Relaxed crystal structures

LiRhH2 (P4/mmm), relaxed in r2SCAN:
{"group": "P4/mmm", "cell": {"a": 3.398, "c": 2.864}, "sites": [["Rh", "1a", 0, 0, 0], ["Li", "1d", 0.5, 0.5, 0.5], ["H", "2f", 0, 0.5, 0]]}
